Relaxed surfaces of La2MgO4 (Cmce)

Miller indices refer to the conventional cell with roughly a = 5.4 Å, b = 12.6 Å, c = 5.6 Å. A slab's termination, or an adsorbate's site, needn't be the most stable one. Unless it was free, the lattice is the bulk crystal's, which may come from another functional.

A (100) slab (16 La, 8 Mg and 32 O atoms), relaxed in r2SCAN with the first 28 atoms held:
56
Lattice="5.6013 0 0 0 12.4693 0 0 0 25.2817" pbc="T T F"
O 4.201 0.173 10.575
O 1.4 6.061 10.575
O 4.201 6.408 10.575
O 1.4 12.296 10.575
Mg 2.801 0 11.952
La 0.061 1.714 11.952
O 2.488 2.214 11.952
O 5.288 4.02 11.952
La 2.862 4.52 11.952
Mg 0 6.235 11.952
La 2.739 7.949 11.952
O 0.313 8.449 11.952
O 3.114 10.255 11.952
La 5.54 10.755 11.952
O 4.201 0.173 13.33
O 1.4 6.061 13.33
O 4.201 6.408 13.33
O 1.4 12.296 13.33
Mg 0 0 14.707
La 2.739 1.714 14.707
O 0.313 2.214 14.707
O 3.114 4.02 14.707
La 5.54 4.52 14.707
Mg 2.801 6.235 14.707
La 0.061 7.949 14.707
O 2.488 8.449 14.707
O 5.288 10.255 14.707
La 2.862 10.755 14.707
O 3.543 0.042 7.821
O 0.742 6.192 7.821
O 4.859 6.277 7.821
O 2.058 12.427 7.821
Mg 0 0 9.177
Mg 2.801 6.235 9.177
La 2.721 1.778 9.316
La 5.521 4.457 9.316
La 0.08 8.013 9.316
La 2.881 10.691 9.316
O 0.266 2.116 9.363
O 3.066 4.118 9.363
O 2.535 8.351 9.363
O 5.336 10.353 9.363
O 4.231 0.207 16.17
O 1.43 6.028 16.17
O 4.171 6.441 16.17
O 1.37 12.262 16.17
O 2.39 2.248 17.103
O 5.191 3.987 17.103
O 0.41 8.483 17.103
O 3.211 10.221 17.103
La 0.097 1.794 17.309
La 2.897 4.44 17.309
La 2.704 8.029 17.309
La 5.504 10.675 17.309
Mg 2.801 0 17.605
Mg 0 6.235 17.605

A (010) slab (8 La, 4 Mg and 16 O atoms), relaxed in r2SCAN:
28
Lattice="5.5096 0 0 0 5.6013 0 0 0 26.3033" pbc="T T F"
O 2.603 3.19 7.801
O 5.358 5.19 7.801
La 0.25 2.926 8.164
La 3.005 5.454 8.164
O 1.714 1.104 9.737
O 4.469 1.674 9.737
Mg 0.056 0.002 9.918
Mg 2.811 2.776 9.918
O 1.158 3.927 10.14
O 3.913 4.452 10.14
La 2.67 0.051 11.735
La 5.424 2.726 11.735
O 0.117 0.307 12.167
O 2.872 2.471 12.167
O 5.382 3.108 14.112
O 2.627 5.272 14.112
La 2.829 2.852 14.544
La 0.075 5.527 14.544
O 4.341 1.127 16.139
O 1.586 1.651 16.139
Mg 5.443 2.803 16.361
Mg 2.688 5.576 16.361
O 3.785 3.905 16.543
O 1.03 4.474 16.543
La 5.249 0.125 18.115
La 2.494 2.653 18.115
O 2.896 0.389 18.479
O 0.141 2.389 18.479

A (001) slab (8 La, 4 Mg and 16 O atoms), relaxed in r2SCAN:
28
Lattice="5.5096 0 0 -2.7548 6.2346 0 0 0 26.8426" pbc="T T F"
O 0.884 6.232 8.201
Mg 2.637 6.232 9.233
La 2.836 1.77 9.401
O 0.071 2.111 9.443
O 2.83 4.122 9.443
La 0.079 4.465 9.401
O 1.538 0 10.413
O 4.284 -0.001 10.843
Mg 2.767 0.002 12.045
La 0.04 1.715 12.018
O 2.76 2.182 12.004
O 0.005 4.055 12.01
La 2.796 4.521 12.02
O 1.266 0.004 13.274
O 4.021 0.004 13.569
Mg 0.012 0.002 14.798
La 2.795 1.715 14.824
O 0.006 2.182 14.838
O 2.759 4.055 14.832
La 0.041 4.521 14.823
O 1.529 -0.001 15.999
O 4.293 0 16.429
La 0.082 1.77 17.442
O 2.826 2.111 17.4
O 0.075 4.122 17.4
La 2.834 4.465 17.441
Mg -0.117 6.232 17.61
O -1.871 6.232 18.641

A (111) slab (12 La, 6 Mg and 24 O atoms), relaxed in r2SCAN with the first 18 atoms held:
42
Lattice="6.8161 0 0 -2.2267 7.5347 0 0 0 26.4754" pbc="T T F"
O 3.677 7.1 11.163
Mg 1.113 0.397 11.618
O 0.398 2.233 11.566
Mg 0 4.164 11.618
O -0.398 6.095 11.671
O 3.139 1.228 12.074
O 2.025 4.53 12.493
La 4.135 5.432 12.936
La 5.248 1.573 13.018
O -0.715 3.919 13.44
O 0.715 0.245 13.544
La 1.568 2.591 13.966
La 0.455 6.267 14.048
O 2.564 7.169 14.49
O 3.677 2.936 14.909
O 4.988 5.604 15.313
Mg 0 0 15.365
Mg -1.113 3.767 15.365
O 1.415 2.565 7.8
O 0.348 6.34 7.841
Mg 2.415 0.814 7.941
Mg 1.359 4.592 7.929
O 3.011 5.126 8.91
O 4.095 1.309 8.987
La -0.433 2.047 9.304
La -1.601 5.729 9.365
O 1.337 0.488 9.611
O 0.406 4.289 9.664
La 1.598 6.735 10.2
La 2.753 2.952 10.291
O 4.783 3.781 10.917
O -0.475 1.911 15.431
O 0.921 4.473 15.755
O 2.046 0.413 15.962
La 4.055 1.201 16.711
La 2.986 4.898 16.811
O 5.484 3.73 17.473
La -0.566 5.997 17.501
O 4.315 7.455 17.465
La 0.472 2.16 17.567
O 2.583 2.795 17.801
O 1.551 6.509 17.798

A (131) slab (16 La, 8 Mg and 32 O atoms), relaxed in r2SCAN:
56
Lattice="7.8568 0 0 -2.0615 8.5781 0 0 0 26.927" pbc="T T F"
O 3.871 4.837 8.244
O -0.112 0.534 8.255
O 0.001 6.475 8.328
La 1.797 5.187 9.05
La 5.95 5.225 8.974
Mg -0.05 2.38 9.061
O 1.876 2.768 9.111
O 5.894 2.795 9.099
Mg 3.892 2.916 9.21
La -0.263 8.535 9.351
La 5.99 0.001 9.546
O 3.92 1.125 10.19
O 5.538 6.968 10.529
O -0.146 4.373 10.64
O 2.235 6.798 10.65
O -0.044 1.448 10.773
O 3.935 3.966 11.047
La 1.931 2.568 11.798
La 5.881 2.649 11.768
O -0.092 8.409 11.844
Mg 1.869 8.546 11.919
O 5.886 0.182 12.117
Mg -2.051 8.576 12.086
La 3.851 5.975 12.275
La -0.059 5.923 12.373
O 1.664 4.382 13.268
O 3.666 1.684 13.387
O 5.814 7.164 13.448
O 6.123 4.196 13.54
O 1.913 7.294 13.479
O 0.268 1.498 13.66
La -0.071 8.536 14.555
La 3.876 8.484 14.652
O 3.903 5.698 14.81
Mg 1.922 5.883 14.841
Mg 5.858 5.912 15.008
La 0.001 3.312 15.129
O -0.038 6.05 15.083
La 3.908 3.232 15.159
O 5.854 1.914 15.88
O 1.975 4.432 16.154
O 2.077 1.507 16.287
O 5.492 7.66 16.277
O 2.189 7.49 16.398
O 5.868 4.755 16.737
La 3.798 5.879 17.381
La 0.133 5.924 17.576
Mg 5.897 2.964 17.717
O 0.056 3.112 17.816
O 3.895 3.086 17.828
La 0.135 0.693 17.877
Mg 1.982 3.501 17.866
La 3.839 0.655 17.953
O -0.131 7.984 18.599
O 5.918 1.043 18.683
O 2.043 5.346 18.672
